Relaxed structures from a DFT study of Ta(NH2)Cl adsorbed on N-terminated ε-TaN(10-11)

They can include metastable forms and reference structures, such as a clean host or a free molecule. Learned potentials proposed many of the starting structures, and made any amorphous part.

A slab (ClH2N49Ta49), relaxed in rev-vdW-DF2 with the first 56 atoms held:
101
Lattice="10.7408 0 0 0 10.4199 0 0 0 25" pbc="T T F"
N 3.712 1.023 6
N 9.083 3.628 6
N 3.712 6.233 6
N 9.083 8.838 6
Ta 5.541 0 6.553
Ta 0.17 2.605 6.553
Ta 5.541 5.21 6.553
Ta 0.17 7.815 6.553
Ta 2.224 0 6.961
N 7.594 0.559 6.961
Ta 7.594 2.605 6.961
N 2.224 3.164 6.961
Ta 2.224 5.21 6.961
N 7.594 5.769 6.961
Ta 7.594 7.815 6.961
N 2.224 8.374 6.961
Ta 9.648 0 7.369
Ta 4.277 2.605 7.369
Ta 9.648 5.21 7.369
Ta 4.277 7.815 7.369
N 0.735 1.023 7.922
N 6.106 3.628 7.922
N 0.735 6.233 7.922
N 6.106 8.838 7.922
N 5.292 1.023 8.447
N 10.662 3.628 8.447
N 5.292 6.233 8.447
N 10.662 8.838 8.447
Ta 7.12 0 9
Ta 1.75 2.605 9
Ta 7.12 5.21 9
Ta 1.75 7.815 9
Ta 3.803 0 9.408
N 9.174 0.559 9.408
Ta 9.174 2.605 9.408
N 3.803 3.164 9.408
Ta 3.803 5.21 9.408
N 9.174 5.769 9.408
Ta 9.174 7.815 9.408
N 3.803 8.374 9.408
Ta 0.486 0 9.816
Ta 5.857 2.605 9.816
Ta 0.486 5.21 9.816
Ta 5.857 7.815 9.816
N 2.315 1.023 10.369
N 7.685 3.628 10.369
N 2.315 6.233 10.369
N 7.685 8.838 10.369
N 6.872 1.023 10.894
N 1.501 3.628 10.894
N 6.872 6.233 10.894
N 1.501 8.838 10.894
Ta 8.7 0 11.447
Ta 3.33 2.605 11.447
Ta 8.7 5.21 11.447
Ta 3.33 7.815 11.447
N 0.009 0.548 11.847
N 5.393 3.169 11.833
Ta 0.027 7.79 11.85
Ta 0.015 2.591 11.851
Ta 5.39 5.202 11.854
N 0.012 5.751 11.861
N 5.386 8.376 11.858
Ta 5.393 10.417 11.863
Ta 7.446 2.592 12.278
Ta 2.066 5.216 12.267
Ta 7.445 7.817 12.268
Ta 2.059 10.411 12.263
N 3.88 1.019 12.784
N 9.266 3.618 12.809
N 3.903 6.234 12.807
N 9.287 8.826 12.788
N 3.03 3.616 13.341
N 8.408 6.207 13.335
N 3.052 8.826 13.343
N 8.43 0.981 13.354
Ta 4.903 2.633 13.866
Ta 10.358 5.196 13.938
Ta 4.978 7.849 13.939
Ta 10.356 10.407 13.921
N 1.624 0.552 14.338
Ta 1.485 2.575 14.253
N 6.97 3.178 14.314
Ta 6.862 5.227 14.281
N 1.638 5.797 14.32
Ta 1.507 7.809 14.27
N 7.027 8.41 14.332
Ta 6.899 10.418 14.307
Ta 3.707 0.06 14.591
Ta 3.733 5.255 14.608
Ta 9.102 7.839 14.598
Ta 9.069 2.56 14.702
N 0.045 3.569 15.133
N 5.386 6.229 15.148
N 0.01 8.775 15.165
N 5.358 1.045 15.296
Ta 6.39 2.456 16.221
N 8.449 2.842 16.757
H 8.7 3.772 17.115
H 8.836 2.146 17.402
Cl 5.574 2.457 18.404

A slab (ClH2N49Ta49), relaxed in rev-vdW-DF2 with the first 56 atoms held:
101
Lattice="10.7408 0 0 0 10.4199 0 0 0 25" pbc="T T F"
N 3.712 1.023 6
N 9.083 3.628 6
N 3.712 6.233 6
N 9.083 8.838 6
Ta 5.541 0 6.553
Ta 0.17 2.605 6.553
Ta 5.541 5.21 6.553
Ta 0.17 7.815 6.553
Ta 2.224 0 6.961
N 7.594 0.559 6.961
Ta 7.594 2.605 6.961
N 2.224 3.164 6.961
Ta 2.224 5.21 6.961
N 7.594 5.769 6.961
Ta 7.594 7.815 6.961
N 2.224 8.374 6.961
Ta 9.648 0 7.369
Ta 4.277 2.605 7.369
Ta 9.648 5.21 7.369
Ta 4.277 7.815 7.369
N 0.735 1.023 7.922
N 6.106 3.628 7.922
N 0.735 6.233 7.922
N 6.106 8.838 7.922
N 5.292 1.023 8.447
N 10.662 3.628 8.447
N 5.292 6.233 8.447
N 10.662 8.838 8.447
Ta 7.12 0 9
Ta 1.75 2.605 9
Ta 7.12 5.21 9
Ta 1.75 7.815 9
Ta 3.803 0 9.408
N 9.174 0.559 9.408
Ta 9.174 2.605 9.408
N 3.803 3.164 9.408
Ta 3.803 5.21 9.408
N 9.174 5.769 9.408
Ta 9.174 7.815 9.408
N 3.803 8.374 9.408
Ta 0.486 0 9.816
Ta 5.857 2.605 9.816
Ta 0.486 5.21 9.816
Ta 5.857 7.815 9.816
N 2.315 1.023 10.369
N 7.685 3.628 10.369
N 2.315 6.233 10.369
N 7.685 8.838 10.369
N 6.872 1.023 10.894
N 1.501 3.628 10.894
N 6.872 6.233 10.894
N 1.501 8.838 10.894
Ta 8.7 0 11.447
Ta 3.33 2.605 11.447
Ta 8.7 5.21 11.447
Ta 3.33 7.815 11.447
N 5.379 3.153 11.847
N 0.023 5.774 11.833
Ta 5.397 10.395 11.85
N 0.016 0.561 11.858
Ta 0.023 2.602 11.863
Ta 5.385 5.196 11.85
Ta 0.019 7.807 11.854
N 5.382 8.356 11.86
Ta 2.075 0.002 12.268
Ta 7.43 2.596 12.263
Ta 2.075 5.197 12.278
Ta 7.436 7.821 12.267
N 3.916 1.011 12.789
N 9.25 3.624 12.784
N 3.896 6.223 12.808
N 9.273 8.839 12.807
N 8.422 1.011 13.344
N 8.401 6.221 13.341
N 3.038 8.812 13.335
N 3.059 3.586 13.354
Ta 10.348 0.035 13.939
Ta 4.986 2.592 13.921
Ta 10.273 5.239 13.866
Ta 4.988 7.801 13.938
N 1.657 0.595 14.332
Ta 1.529 2.603 14.308
N 6.994 3.157 14.338
Ta 6.856 5.18 14.253
N 1.601 5.783 14.315
Ta 1.491 7.833 14.281
N 7.008 8.402 14.32
Ta 6.877 10.414 14.27
Ta 3.732 0.024 14.598
Ta 9.078 2.665 14.591
Ta 9.103 7.86 14.608
Ta 3.7 5.165 14.701
N 5.416 6.174 15.133
N 0.015 8.834 15.149
N 5.38 0.961 15.165
N 10.728 3.651 15.296
Ta 1.022 5.06 16.221
N 3.079 5.45 16.754
H 3.328 6.384 17.104
H 3.473 4.761 17.402
Cl 0.211 5.059 18.407

A slab (ClH2N49Ta49), relaxed in rev-vdW-DF2 with the first 56 atoms held:
101
Lattice="10.7408 0 0 0 10.4199 0 0 0 25" pbc="T T F"
N 3.712 1.023 6
N 9.083 3.628 6
N 3.712 6.233 6
N 9.083 8.838 6
Ta 5.541 0 6.553
Ta 0.17 2.605 6.553
Ta 5.541 5.21 6.553
Ta 0.17 7.815 6.553
Ta 2.224 0 6.961
N 7.594 0.559 6.961
Ta 7.594 2.605 6.961
N 2.224 3.164 6.961
Ta 2.224 5.21 6.961
N 7.594 5.769 6.961
Ta 7.594 7.815 6.961
N 2.224 8.374 6.961
Ta 9.648 0 7.369
Ta 4.277 2.605 7.369
Ta 9.648 5.21 7.369
Ta 4.277 7.815 7.369
N 0.735 1.023 7.922
N 6.106 3.628 7.922
N 0.735 6.233 7.922
N 6.106 8.838 7.922
N 5.292 1.023 8.447
N 10.662 3.628 8.447
N 5.292 6.233 8.447
N 10.662 8.838 8.447
Ta 7.12 0 9
Ta 1.75 2.605 9
Ta 7.12 5.21 9
Ta 1.75 7.815 9
Ta 3.803 0 9.408
N 9.174 0.559 9.408
Ta 9.174 2.605 9.408
N 3.803 3.164 9.408
Ta 3.803 5.21 9.408
N 9.174 5.769 9.408
Ta 9.174 7.815 9.408
N 3.803 8.374 9.408
Ta 0.486 0 9.816
Ta 5.857 2.605 9.816
Ta 0.486 5.21 9.816
Ta 5.857 7.815 9.816
N 2.315 1.023 10.369
N 7.685 3.628 10.369
N 2.315 6.233 10.369
N 7.685 8.838 10.369
N 6.872 1.023 10.894
N 1.501 3.628 10.894
N 6.872 6.233 10.894
N 1.501 8.838 10.894
Ta 8.7 0 11.447
Ta 3.33 2.605 11.447
Ta 8.7 5.21 11.447
Ta 3.33 7.815 11.447
Ta 5.384 0.003 11.847
Ta 0.028 2.578 11.85
N 5.392 8.39 11.834
N 0.007 0.541 11.864
N 5.386 3.165 11.855
Ta 5.395 5.207 11.861
N 0.016 5.76 11.852
Ta 0.015 7.803 11.855
Ta 2.057 0.001 12.269
Ta 7.441 2.598 12.272
Ta 2.072 5.205 12.271
Ta 7.446 7.808 12.256
N 3.894 1.026 12.805
N 9.286 3.608 12.789
N 3.9 6.243 12.79
N 9.266 8.834 12.793
N 8.446 6.179 13.331
N 3.028 8.829 13.335
N 8.385 0.979 13.351
N 3.062 3.62 13.355
Ta 4.989 2.635 13.938
Ta 10.375 5.185 13.919
Ta 4.918 7.885 13.874
Ta 10.333 10.394 13.947
N 6.98 8.375 14.229
N 1.618 0.58 14.321
Ta 1.51 2.59 14.264
N 7.031 3.199 14.333
Ta 6.906 5.212 14.283
N 1.655 5.786 14.335
Ta 1.485 7.797 14.278
Ta 6.903 0.011 14.424
Ta 3.715 0.047 14.602
Ta 9.102 2.622 14.596
Ta 3.768 5.3 14.592
Ta 9.065 7.748 14.659
N 5.316 1.047 15.171
N 0.017 3.562 15.154
N 10.73 8.748 15.165
N 5.423 6.314 15.288
Ta 6.659 7.718 16.202
N 6.953 9.807 16.6
H 7.855 9.985 17.053
H 6.223 10.319 17.105
Cl 6.912 6.78 18.313

A slab (ClH2N49Ta49), relaxed in rev-vdW-DF2 with the first 56 atoms held:
101
Lattice="10.7408 0 0 0 10.4199 0 0 0 25" pbc="T T F"
N 3.712 1.023 6
N 9.083 3.628 6
N 3.712 6.233 6
N 9.083 8.838 6
Ta 5.541 0 6.553
Ta 0.17 2.605 6.553
Ta 5.541 5.21 6.553
Ta 0.17 7.815 6.553
Ta 2.224 0 6.961
N 7.594 0.559 6.961
Ta 7.594 2.605 6.961
N 2.224 3.164 6.961
Ta 2.224 5.21 6.961
N 7.594 5.769 6.961
Ta 7.594 7.815 6.961
N 2.224 8.374 6.961
Ta 9.648 0 7.369
Ta 4.277 2.605 7.369
Ta 9.648 5.21 7.369
Ta 4.277 7.815 7.369
N 0.735 1.023 7.922
N 6.106 3.628 7.922
N 0.735 6.233 7.922
N 6.106 8.838 7.922
N 5.292 1.023 8.447
N 10.662 3.628 8.447
N 5.292 6.233 8.447
N 10.662 8.838 8.447
Ta 7.12 0 9
Ta 1.75 2.605 9
Ta 7.12 5.21 9
Ta 1.75 7.815 9
Ta 3.803 0 9.408
N 9.174 0.559 9.408
Ta 9.174 2.605 9.408
N 3.803 3.164 9.408
Ta 3.803 5.21 9.408
N 9.174 5.769 9.408
Ta 9.174 7.815 9.408
N 3.803 8.374 9.408
Ta 0.486 0 9.816
Ta 5.857 2.605 9.816
Ta 0.486 5.21 9.816
Ta 5.857 7.815 9.816
N 2.315 1.023 10.369
N 7.685 3.628 10.369
N 2.315 6.233 10.369
N 7.685 8.838 10.369
N 6.872 1.023 10.894
N 1.501 3.628 10.894
N 6.872 6.233 10.894
N 1.501 8.838 10.894
Ta 8.7 0 11.447
Ta 3.33 2.605 11.447
Ta 8.7 5.21 11.447
Ta 3.33 7.815 11.447
Ta 0.011 7.808 11.838
N 5.391 8.384 11.813
N 0.016 0.553 11.858
Ta 0.021 2.594 11.854
N 5.384 3.161 11.865
Ta 5.388 5.206 11.864
N 0.008 5.771 11.856
Ta 5.384 10.415 11.855
Ta 2.084 0.014 12.274
Ta 7.438 2.611 12.266
Ta 2.067 5.203 12.258
Ta 7.446 7.801 12.264
N 3.898 1.021 12.823
N 9.269 3.626 12.791
N 3.892 6.236 12.797
N 9.287 8.832 12.797
N 8.413 1.003 13.34
N 3.049 8.83 13.301
N 3.052 3.597 13.357
N 8.381 6.18 13.359
Ta 5 2.597 13.94
Ta 10.326 5.234 13.92
Ta 4.975 7.825 13.862
Ta 10.372 10.417 13.947
N 1.634 0.597 14.323
Ta 1.473 2.603 14.265
N 7.003 3.248 14.319
Ta 6.775 5.265 14.327
N 1.597 5.763 14.276
N 7.016 8.384 14.3
Ta 6.872 10.397 14.254
Ta 1.622 7.789 14.403
Ta 9.083 2.641 14.591
Ta 3.638 5.214 14.64
Ta 9.133 7.842 14.606
Ta 3.69 10.346 14.697
N 5.404 0.957 15.125
N 10.723 3.585 15.163
N 0.025 8.784 15.175
N 5.3 6.325 15.342
Ta 3.789 7.65 16.322
N 3.128 5.643 16.716
H 2.149 5.464 16.958
Cl 3.63 9.856 17.239
H 3.736 5.111 17.352

A slab (ClH2N49Ta49), relaxed in rev-vdW-DF2 with the first 56 atoms held:
101
Lattice="10.7408 0 0 0 10.4199 0 0 0 25" pbc="T T F"
N 3.712 1.023 6
N 9.083 3.628 6
N 3.712 6.233 6
N 9.083 8.838 6
Ta 5.541 0 6.553
Ta 0.17 2.605 6.553
Ta 5.541 5.21 6.553
Ta 0.17 7.815 6.553
Ta 2.224 0 6.961
N 7.594 0.559 6.961
Ta 7.594 2.605 6.961
N 2.224 3.164 6.961
Ta 2.224 5.21 6.961
N 7.594 5.769 6.961
Ta 7.594 7.815 6.961
N 2.224 8.374 6.961
Ta 9.648 0 7.369
Ta 4.277 2.605 7.369
Ta 9.648 5.21 7.369
Ta 4.277 7.815 7.369
N 0.735 1.023 7.922
N 6.106 3.628 7.922
N 0.735 6.233 7.922
N 6.106 8.838 7.922
N 5.292 1.023 8.447
N 10.662 3.628 8.447
N 5.292 6.233 8.447
N 10.662 8.838 8.447
Ta 7.12 0 9
Ta 1.75 2.605 9
Ta 7.12 5.21 9
Ta 1.75 7.815 9
Ta 3.803 0 9.408
N 9.174 0.559 9.408
Ta 9.174 2.605 9.408
N 3.803 3.164 9.408
Ta 3.803 5.21 9.408
N 9.174 5.769 9.408
Ta 9.174 7.815 9.408
N 3.803 8.374 9.408
Ta 0.486 0 9.816
Ta 5.857 2.605 9.816
Ta 0.486 5.21 9.816
Ta 5.857 7.815 9.816
N 2.315 1.023 10.369
N 7.685 3.628 10.369
N 2.315 6.233 10.369
N 7.685 8.838 10.369
N 6.872 1.023 10.894
N 1.501 3.628 10.894
N 6.872 6.233 10.894
N 1.501 8.838 10.894
Ta 8.7 0 11.447
Ta 3.33 2.605 11.447
Ta 8.7 5.21 11.447
Ta 3.33 7.815 11.447
Ta 0.029 2.579 11.848
N 0.016 0.541 11.862
N 5.385 3.158 11.857
Ta 5.401 5.197 11.86
N 0.014 5.762 11.851
Ta 0.008 7.806 11.859
N 5.374 8.375 11.856
Ta 5.387 10.413 11.853
Ta 2.069 0.001 12.264
Ta 7.444 2.606 12.263
Ta 2.07 5.208 12.262
Ta 7.421 7.812 12.281
N 3.896 1.024 12.785
N 9.29 3.61 12.784
N 3.911 6.237 12.798
N 9.248 8.84 12.803
N 8.428 1.012 13.32
N 3.055 3.617 13.33
N 8.441 6.192 13.329
N 3.018 8.818 13.388
Ta 4.964 2.616 13.937
Ta 10.363 5.175 13.923
Ta 4.908 7.832 13.909
Ta 10.347 10.392 13.934
Ta 6.882 0.069 14.264
N 1.608 0.587 14.322
Ta 1.523 2.603 14.27
N 7.03 3.154 14.339
Ta 6.938 5.173 14.308
N 1.641 5.758 14.329
Ta 1.466 7.765 14.266
N 6.937 8.439 14.353
Ta 3.651 0.089 14.632
Ta 9.099 2.634 14.596
Ta 3.749 5.238 14.59
Ta 9.062 7.752 14.664
N 5.386 0.998 15.153
N 0.019 3.561 15.161
N 10.74 8.747 15.159
N 5.392 6.216 15.316
N 4.478 8.892 15.908
Ta 6.718 7.454 16.182
H 3.848 8.332 16.492
H 5.123 9.421 16.523
Cl 7.116 7.456 18.458
